Relaxed structures from a DFT study of Hf(HI)NI adsorbed on Hf/N-terminated HfN(100)

They can include metastable forms and reference structures, such as a clean host or a free molecule. Learned potentials proposed many of the starting structures, and made any amorphous part.

A slab (HHf41I2N41), relaxed in rev-vdW-DF2 with the first 40 atoms held:
85
Lattice="10.1277 0 0 0 10.1277 0 0 0 25" pbc="T T F"
N 0.01 0 6
Hf 5.074 0 6
N 3.048 1.013 6
Hf 8.112 1.013 6
Hf 1.023 2.026 6
N 6.087 2.026 6
Hf 4.061 3.038 6
N 9.125 3.038 6
N 2.035 4.051 6
Hf 7.099 4.051 6
Hf 0.01 5.064 6
N 5.074 5.064 6
Hf 3.048 6.077 6
N 8.112 6.077 6
N 1.023 7.089 6
Hf 6.087 7.089 6
N 4.061 8.102 6
Hf 9.125 8.102 6
Hf 2.035 9.115 6
N 7.099 9.115 6
Hf 0.01 0 8.265
N 5.074 0 8.265
Hf 3.048 1.013 8.265
N 8.112 1.013 8.265
N 1.023 2.026 8.265
Hf 6.087 2.026 8.265
N 4.061 3.038 8.265
Hf 9.125 3.038 8.265
Hf 2.035 4.051 8.265
N 7.099 4.051 8.265
N 0.01 5.064 8.265
Hf 5.074 5.064 8.265
N 3.048 6.077 8.265
Hf 8.112 6.077 8.265
Hf 1.023 7.089 8.265
N 6.087 7.089 8.265
Hf 4.061 8.102 8.265
N 9.125 8.102 8.265
N 2.035 9.115 8.265
Hf 7.099 9.115 8.265
Hf 8.115 1.014 10.507
Hf 1.037 2.047 10.512
Hf 4.039 3.074 10.52
Hf 7.084 4.065 10.524
Hf 0.049 5.064 10.521
Hf 6.058 7.076 10.526
Hf 9.141 8.088 10.528
Hf 2.043 9.086 10.524
Hf 5.062 10.111 10.521
N 0.014 0.006 10.563
N 3.049 1.016 10.561
N 6.077 2.023 10.559
N 9.124 3.042 10.563
N 2.035 4.052 10.583
N 5.065 5.065 10.569
Hf 3.044 6.07 10.625
N 8.117 6.078 10.566
N 1.027 7.082 10.57
N 4.056 8.091 10.561
N 7.103 9.111 10.555
Hf 10.127 0.009 12.703
Hf 3.056 0.994 12.704
Hf 6.092 2.007 12.699
Hf 9.097 3.034 12.702
Hf 8.11 6.081 12.71
Hf 7.107 9.115 12.707
N 5.092 0.04 12.795
N 8.115 1.012 12.841
N 1.006 1.998 12.804
N 4.079 3.003 12.758
Hf 5.147 5.04 12.811
N 10.103 5.053 12.76
Hf 0.963 7.137 12.81
N 6.108 7.096 12.797
Hf 4.106 8.181 12.801
N 2.018 9.136 12.796
N 7.113 4.045 12.861
N 3.054 6.083 12.856
N 9.111 8.104 12.867
Hf 1.999 3.978 13.066
N 2.163 4.311 14.997
Hf 3.037 6.029 14.976
I 4.312 8.606 15.801
I 2.686 4.947 17.788
H 3.202 5.781 19.131

A slab (HHf41I2N41), relaxed in rev-vdW-DF2 with the first 40 atoms held:
85
Lattice="10.1277 0 0 0 10.1277 0 0 0 25" pbc="T T F"
N 0.01 0 6
Hf 5.074 0 6
N 3.048 1.013 6
Hf 8.112 1.013 6
Hf 1.023 2.026 6
N 6.087 2.026 6
Hf 4.061 3.038 6
N 9.125 3.038 6
N 2.035 4.051 6
Hf 7.099 4.051 6
Hf 0.01 5.064 6
N 5.074 5.064 6
Hf 3.048 6.077 6
N 8.112 6.077 6
N 1.023 7.089 6
Hf 6.087 7.089 6
N 4.061 8.102 6
Hf 9.125 8.102 6
Hf 2.035 9.115 6
N 7.099 9.115 6
Hf 0.01 0 8.265
N 5.074 0 8.265
Hf 3.048 1.013 8.265
N 8.112 1.013 8.265
N 1.023 2.026 8.265
Hf 6.087 2.026 8.265
N 4.061 3.038 8.265
Hf 9.125 3.038 8.265
Hf 2.035 4.051 8.265
N 7.099 4.051 8.265
N 0.01 5.064 8.265
Hf 5.074 5.064 8.265
N 3.048 6.077 8.265
Hf 8.112 6.077 8.265
Hf 1.023 7.089 8.265
N 6.087 7.089 8.265
Hf 4.061 8.102 8.265
N 9.125 8.102 8.265
N 2.035 9.115 8.265
Hf 7.099 9.115 8.265
Hf 5.067 0.029 10.524
Hf 8.097 1.026 10.528
Hf 1.052 2.039 10.526
Hf 7.06 4.051 10.521
Hf 0.025 5.05 10.525
Hf 3.07 6.041 10.52
Hf 6.073 7.068 10.511
Hf 9.123 8.101 10.507
Hf 2.048 9.132 10.521
N 0.006 0.004 10.555
N 3.054 1.024 10.561
N 6.082 2.033 10.57
Hf 4.065 3.045 10.625
N 9.12 3.037 10.566
N 2.044 4.05 10.569
N 5.074 5.063 10.582
N 8.113 6.073 10.563
N 1.032 7.092 10.559
N 4.061 8.099 10.561
N 7.095 9.109 10.563
Hf 0.002 0 12.707
Hf 9.127 3.034 12.71
Hf 8.14 6.081 12.702
Hf 1.017 7.108 12.699
Hf 4.053 8.121 12.704
Hf 7.111 9.106 12.703
Hf 3.003 0.933 12.801
N 1.002 2.019 12.797
Hf 6.147 1.979 12.811
Hf 1.962 4.075 12.812
N 7.134 4.062 12.759
N 3.031 6.112 12.759
N 6.103 7.117 12.804
N 9.122 8.103 12.842
N 2.017 9.075 12.796
N 5.092 10.107 12.796
N 8.126 1.011 12.867
N 4.055 3.031 12.855
N 10.124 5.069 12.861
Hf 5.11 5.137 13.066
Hf 4.076 3.084 14.976
N 4.951 4.801 14.996
I 2.797 0.508 15.801
I 4.485 4.136 17.794
H 3.996 3.288 19.137

A slab (HHf41I2N41), relaxed in rev-vdW-DF2 with the first 40 atoms held:
85
Lattice="10.1277 0 0 0 10.1277 0 0 0 25" pbc="T T F"
N 0.01 0 6
Hf 5.074 0 6
N 3.048 1.013 6
Hf 8.112 1.013 6
Hf 1.023 2.026 6
N 6.087 2.026 6
Hf 4.061 3.038 6
N 9.125 3.038 6
N 2.035 4.051 6
Hf 7.099 4.051 6
Hf 0.01 5.064 6
N 5.074 5.064 6
Hf 3.048 6.077 6
N 8.112 6.077 6
N 1.023 7.089 6
Hf 6.087 7.089 6
N 4.061 8.102 6
Hf 9.125 8.102 6
Hf 2.035 9.115 6
N 7.099 9.115 6
Hf 0.01 0 8.265
N 5.074 0 8.265
Hf 3.048 1.013 8.265
N 8.112 1.013 8.265
N 1.023 2.026 8.265
Hf 6.087 2.026 8.265
N 4.061 3.038 8.265
Hf 9.125 3.038 8.265
Hf 2.035 4.051 8.265
N 7.099 4.051 8.265
N 0.01 5.064 8.265
Hf 5.074 5.064 8.265
N 3.048 6.077 8.265
Hf 8.112 6.077 8.265
Hf 1.023 7.089 8.265
N 6.087 7.089 8.265
Hf 4.061 8.102 8.265
N 9.125 8.102 8.265
N 2.035 9.115 8.265
Hf 7.099 9.115 8.265
Hf 5.076 -0.001 10.51
Hf 8.122 1.026 10.521
Hf 1.016 2.063 10.522
Hf 4.035 3.054 10.509
Hf 7.119 4.045 10.517
Hf 3.013 6.059 10.525
Hf 6.087 7.083 10.525
Hf 9.139 8.081 10.52
Hf 2.023 9.098 10.524
N 0.01 0.007 10.566
N 3.044 1.01 10.561
N 6.075 2.027 10.561
N 9.131 3.045 10.579
N 2.039 4.049 10.582
Hf 0.029 5.054 10.631
N 5.068 5.061 10.56
N 8.12 6.068 10.575
N 1.021 7.083 10.561
N 4.057 8.097 10.562
N 7.105 9.113 10.551
Hf 3.052 0.986 12.699
Hf 6.077 2.015 12.705
Hf 5.083 5.065 12.701
Hf 8.041 6.098 12.742
Hf 4.076 8.102 12.706
Hf 7.095 9.123 12.701
Hf 0.004 10.121 12.712
N 5.073 0 12.846
N 8.105 0.996 12.848
N 1.029 1.984 12.76
N 4.084 3.02 12.799
Hf 9.065 2.991 12.816
N 7.065 4.047 12.791
N 3.067 6.089 12.777
Hf 1.026 7.166 12.794
N 9.1 8.109 12.788
N 2.048 9.14 12.806
N 0.016 5.074 12.909
N 6.071 7.09 12.861
Hf 2.1 4.007 13.032
N 1.784 4.088 14.999
Hf 0.097 4.892 15.077
I 0.807 7.584 15.812
I 8.479 2.996 16.273
H 8.397 2.912 18.13

A slab (HHf41I2N41), relaxed in rev-vdW-DF2 with the first 40 atoms held:
85
Lattice="10.1277 0 0 0 10.1277 0 0 0 25" pbc="T T F"
N 0.01 0 6
Hf 5.074 0 6
N 3.048 1.013 6
Hf 8.112 1.013 6
Hf 1.023 2.026 6
N 6.087 2.026 6
Hf 4.061 3.038 6
N 9.125 3.038 6
N 2.035 4.051 6
Hf 7.099 4.051 6
Hf 0.01 5.064 6
N 5.074 5.064 6
Hf 3.048 6.077 6
N 8.112 6.077 6
N 1.023 7.089 6
Hf 6.087 7.089 6
N 4.061 8.102 6
Hf 9.125 8.102 6
Hf 2.035 9.115 6
N 7.099 9.115 6
Hf 0.01 0 8.265
N 5.074 0 8.265
Hf 3.048 1.013 8.265
N 8.112 1.013 8.265
N 1.023 2.026 8.265
Hf 6.087 2.026 8.265
N 4.061 3.038 8.265
Hf 9.125 3.038 8.265
Hf 2.035 4.051 8.265
N 7.099 4.051 8.265
N 0.01 5.064 8.265
Hf 5.074 5.064 8.265
N 3.048 6.077 8.265
Hf 8.112 6.077 8.265
Hf 1.023 7.089 8.265
N 6.087 7.089 8.265
Hf 4.061 8.102 8.265
N 9.125 8.102 8.265
N 2.035 9.115 8.265
Hf 7.099 9.115 8.265
Hf 5.089 0.026 10.509
Hf 8.094 1.048 10.526
Hf 1.006 2.038 10.524
Hf 4.098 3.045 10.522
Hf 10.116 5.05 10.52
Hf 3.061 6.066 10.521
Hf 6.08 7.07 10.517
Hf 9.118 8.102 10.525
Hf 2.035 9.113 10.51
N 0.004 0.004 10.562
N 3.046 1.017 10.561
N 6.085 2.022 10.582
N 9.119 3.04 10.561
Hf 7.09 4.031 10.631
N 2.043 4.051 10.566
N 5.081 5.058 10.579
N 8.104 6.068 10.575
N 1.021 7.084 10.551
N 4.062 8.113 10.561
N 7.097 9.121 10.56
Hf 3.021 1.009 12.699
Hf 2.028 4.057 12.711
Hf 8.133 6.147 12.742
Hf 1.031 7.094 12.701
Hf 4.05 8.112 12.705
Hf 7.1 9.106 12.701
Hf 0.009 10.113 12.706
N 8.124 0.994 12.777
N 1.047 2.013 12.806
N 4.02 3.032 12.76
Hf 9.202 3.036 12.794
N 0.016 5.089 12.788
Hf 5.026 5.124 12.815
N 3.031 6.084 12.847
N 6.082 7.123 12.791
N 2.035 9.115 12.845
N 5.055 10.105 12.799
N 7.109 4.045 12.909
N 9.126 8.118 12.861
Hf 6.042 1.961 13.032
N 6.121 2.279 14.999
Hf 6.926 3.965 15.078
I 9.617 3.251 15.812
I 5.024 5.713 16.265
H 4.922 5.801 18.123

A slab (HHf41I2N41), relaxed in rev-vdW-DF2 with the first 40 atoms held:
85
Lattice="10.1277 0 0 0 10.1277 0 0 0 25" pbc="T T F"
N 0.01 0 6
Hf 5.074 0 6
N 3.048 1.013 6
Hf 8.112 1.013 6
Hf 1.023 2.026 6
N 6.087 2.026 6
Hf 4.061 3.038 6
N 9.125 3.038 6
N 2.035 4.051 6
Hf 7.099 4.051 6
Hf 0.01 5.064 6
N 5.074 5.064 6
Hf 3.048 6.077 6
N 8.112 6.077 6
N 1.023 7.089 6
Hf 6.087 7.089 6
N 4.061 8.102 6
Hf 9.125 8.102 6
Hf 2.035 9.115 6
N 7.099 9.115 6
Hf 0.01 0 8.265
N 5.074 0 8.265
Hf 3.048 1.013 8.265
N 8.112 1.013 8.265
N 1.023 2.026 8.265
Hf 6.087 2.026 8.265
N 4.061 3.038 8.265
Hf 9.125 3.038 8.265
Hf 2.035 4.051 8.265
N 7.099 4.051 8.265
N 0.01 5.064 8.265
Hf 5.074 5.064 8.265
N 3.048 6.077 8.265
Hf 8.112 6.077 8.265
Hf 1.023 7.089 8.265
N 6.087 7.089 8.265
Hf 4.061 8.102 8.265
N 9.125 8.102 8.265
N 2.035 9.115 8.265
Hf 7.099 9.115 8.265
Hf 5.071 0.026 10.52
Hf 8.097 1.026 10.524
Hf 1.052 2.053 10.515
Hf 7.071 4.044 10.531
Hf 0.035 5.049 10.516
Hf 3.051 6.034 10.525
Hf 6.076 7.075 10.524
Hf 9.123 8.1 10.508
Hf 2.044 9.123 10.52
N 0.007 0.009 10.559
N 3.05 1.021 10.573
N 6.079 2.033 10.562
N 9.128 3.04 10.563
Hf 4.06 3.053 10.623
N 2.039 4.049 10.586
N 5.068 5.062 10.555
N 8.121 6.073 10.566
N 1.026 7.089 10.563
N 4.062 8.098 10.566
N 7.097 9.112 10.554
Hf 9.112 3.034 12.705
Hf 8.123 6.092 12.709
Hf 1.022 7.117 12.704
Hf 4.067 8.108 12.707
Hf 7.1 9.113 12.712
Hf 10.121 10.123 12.698
Hf 3.021 0.944 12.756
N 8.153 1.002 12.806
N 1 2.007 12.762
Hf 6.157 1.964 12.8
N 7.126 4.062 12.807
Hf 5.128 5.138 12.807
N 10.117 5.08 12.81
N 3.029 6.114 12.758
N 6.093 7.116 12.845
N 9.125 8.103 12.843
N 5.07 10.108 12.779
N 4.085 3.037 12.886
N 2.033 9.108 12.854
Hf 1.972 4.074 13.088
Hf 4.124 3.262 15.009
N 2.301 3.811 15.01
I 6.322 1.394 15.791
I 5.491 5.523 16.252
H 5.992 5.743 17.975
